Relaxed structures: Pnma LaBO3(101) on F-43m BeS(110)

1 cell of LaBO3(101) on 3 of BeS(110), with [010] along [001]; the film is strained by +2.4% and −4.8% in the plane and +1.3% along its normal. The learned potential PET-MAD placed the film on the substrate, for up to three pairs of terminations. DFT then relaxed up to 6 Å on each side of the interface, with the rest of the substrate held and the rest of the film rigid, and the same atoms of each slab alone.

The interface (16 B, 33 Be, 16 La, 48 O and 33 S atoms), relaxed in r2SCAN+rVV10:
146
Lattice="0 4.8647 0 -10.3196 0 0 0 0 51.2" pbc="T T F"
S -8.602 3.59 6.873
S -5.162 3.59 6.873
S -1.722 3.59 6.873
Be -6.882 4.526 7.365
Be -3.442 4.526 7.365
Be -0.002 4.526 7.365
Be -8.598 2.434 8.623
Be -5.158 2.434 8.623
Be -1.718 2.434 8.623
S -10.318 1.22 8.681
S -6.878 1.22 8.681
S -3.438 1.22 8.681
S -8.599 3.641 10.379
S -5.159 3.641 10.379
S -1.72 3.641 10.379
Be -6.879 4.861 10.41
Be -3.439 4.861 10.41
Be 0.001 4.861 10.41
S -6.88 1.216 12.103
S -3.44 1.216 12.103
S 0 1.216 12.103
Be -8.6 2.432 12.103
Be -5.16 2.432 12.103
Be -1.72 2.432 12.103
Be -6.88 0 13.823
Be -3.44 0 13.823
Be 0 0 13.823
S -8.6 3.648 13.823
S -5.16 3.648 13.823
S -1.72 3.648 13.823
S -6.88 1.216 15.543
S -3.44 1.216 15.543
S 0 1.216 15.543
Be -8.6 2.432 15.543
Be -5.16 2.432 15.543
Be -1.72 2.432 15.543
Be -6.88 0 17.263
Be -3.44 0 17.263
Be 0 0 17.263
S -8.6 3.648 17.263
S -5.16 3.648 17.263
S -1.72 3.648 17.263
S -6.88 1.216 18.983
S -3.44 1.216 18.983
S 0 1.216 18.983
Be -8.6 2.432 18.983
Be -5.16 2.432 18.983
Be -1.72 2.432 18.983
Be -10.307 0.013 20.735
S -8.604 3.636 20.725
S -5.174 3.642 20.694
S -1.713 3.648 20.678
Be -3.444 4.847 20.661
Be -6.898 4.861 20.686
S -6.898 1.208 22.43
S -3.458 1.236 22.37
Be -5.185 2.421 22.434
Be -1.688 2.415 22.39
S -10.311 1.208 22.487
Be -8.633 2.452 22.506
Be -3.509 4.536 23.632
Be -6.871 4.535 23.776
S -1.778 3.646 24.035
S -5.158 3.563 24.189
Be -10.31 0.028 24.308
S -8.574 3.603 24.273
O -0.2 0.692 25.721
La -2.616 2.274 26.594
B -0.812 4.622 26.556
O -0.369 3.352 26.688
O -4.82 1.089 26.854
O -1.971 0.066 27.224
La -8.786 2.224 27.287
B -5.304 2.24 27.363
O -4.492 3.348 27.421
O -8.177 4.691 27.873
O -6.515 2.289 28.035
B -9.191 4.672 28.811
La -5.816 4.696 28.855
O -2.266 2.339 29.006
O -9.846 0.965 29.128
O -9.635 3.5 29.316
B -3.469 2.326 29.694
La -1.795 4.714 29.74
O -4.063 1.134 29.967
O -3.96 3.464 30.254
O -7.039 1.003 30.883
O -7.006 3.523 30.925
La -9.231 2.249 31.306
B -7.561 4.693 31.334
O -1.275 1.089 31.75
O -1.197 3.424 31.808
La -5.229 2.27 32.092
O -8.726 4.7 32.077
B -1.826 2.265 32.15
O -4.67 4.705 32.824
O -2.902 2.262 33.009
B -5.746 4.694 33.683
La -2.344 4.69 33.744
O -9.168 2.268 33.755
O -6.37 3.531 34.023
O -6.303 1.002 34.084
B -0.014 2.262 34.486
La -8.65 4.691 34.538
O -0.59 1.095 34.88
O -0.53 3.432 34.951
O -3.618 3.53 35.693
O -3.553 1.002 35.759
La -5.818 2.271 36.101
B -4.132 4.702 36.154
O -8.169 1.089 36.558
O -8.091 3.424 36.615
La -1.802 2.27 36.9
O -5.3 4.7 36.884
B -8.72 2.265 36.958
O -1.244 4.705 37.632
O -9.796 2.262 37.816
B -2.32 4.694 38.49
O -5.741 2.268 38.562
La -9.237 4.69 38.551
O -2.943 3.531 38.83
O -2.877 1.002 38.891
B -6.908 2.262 39.294
La -5.255 4.7 39.329
O -7.451 1.083 39.695
O -7.433 3.428 39.765
O -0.193 3.527 40.432
O -0.064 0.996 40.631
La -2.358 2.287 40.865
B -0.672 4.691 40.939
O -4.713 1.115 41.375
O -4.676 3.45 41.399
O -1.9 4.713 41.601
B -5.278 2.287 41.775
La -8.714 2.298 41.881
O -6.323 2.293 42.667
O -8.025 4.709 42.749
O -2.244 2.285 43.327
La -5.642 4.727 43.287
O -10.047 3.622 43.354
B -9.273 4.75 43.37
O -9.819 1.05 43.78
La -1.776 4.759 43.929
B -3.443 2.312 44.068
O -3.983 1.128 44.406
O -3.915 3.526 44.416

The strained slab of Pnma LaBO3(101) alone (16 B, 16 La and 48 O atoms), relaxed in r2SCAN+rVV10:
80
Lattice="0 4.8647 0 -10.3196 0 0 0 0 32" pbc="T T F"
O -0.2 0.935 6.916
O -0.263 3.401 6.893
B -0.738 4.612 7.245
La -2.405 2.166 7.372
O -4.665 1.017 7.532
B -5.221 2.176 7.947
La -8.863 2.196 8.04
O -4.455 3.308 7.952
O -1.942 4.635 7.972
O -6.472 2.205 8.558
O -8.189 4.63 8.652
La -5.787 4.628 9.434
B -9.234 4.636 9.547
O -2.279 2.206 9.717
O -9.795 0.944 9.948
O -9.831 3.471 9.925
B -3.503 2.227 10.381
La -1.825 4.635 10.449
O -4.107 1.054 10.683
O -3.99 3.39 10.883
O -7.064 3.489 11.547
O -7.047 0.973 11.6
La -9.246 2.222 11.999
B -7.588 4.659 12.001
O -1.305 1.047 12.433
O -1.227 3.382 12.49
La -5.258 2.228 12.775
B -1.856 2.223 12.833
O -8.756 4.658 12.76
O -4.7 4.663 13.507
O -2.932 2.22 13.692
O -9.197 2.226 14.438
La -2.373 4.648 14.427
B -5.776 4.652 14.366
O -6.399 3.489 14.706
O -6.333 0.96 14.767
B -0.044 2.22 15.169
La -8.68 4.649 15.221
O -0.62 1.053 15.563
O -0.56 3.39 15.634
O -3.583 0.96 16.442
O -3.647 3.488 16.376
La -5.847 2.229 16.784
B -4.162 4.66 16.837
O -8.198 1.047 17.241
O -8.12 3.382 17.298
B -8.749 2.223 17.641
La -1.832 2.228 17.583
O -5.33 4.658 17.567
O -1.273 4.663 18.315
O -9.825 2.22 18.499
O -5.771 2.226 19.245
La -9.267 4.648 19.234
B -2.35 4.652 19.173
O -2.973 3.489 19.513
O -2.907 0.96 19.574
B -6.937 2.22 19.977
La -5.285 4.658 20.012
O -7.481 1.041 20.378
O -7.462 3.386 20.448
O -0.222 3.486 21.115
O -0.094 0.954 21.314
La -2.388 2.245 21.548
B -0.701 4.649 21.622
O -4.742 1.073 22.058
O -4.706 3.408 22.082
O -1.929 4.671 22.283
B -5.308 2.245 22.458
La -8.744 2.256 22.564
O -6.352 2.252 23.349
O -8.055 4.667 23.432
O -2.273 2.243 24.01
O -10.077 3.58 24.037
La -5.671 4.685 23.97
B -9.303 4.708 24.053
O -9.849 1.008 24.463
La -1.806 4.717 24.612
B -3.473 2.27 24.75
O -4.012 1.086 25.089
O -3.945 3.484 25.099
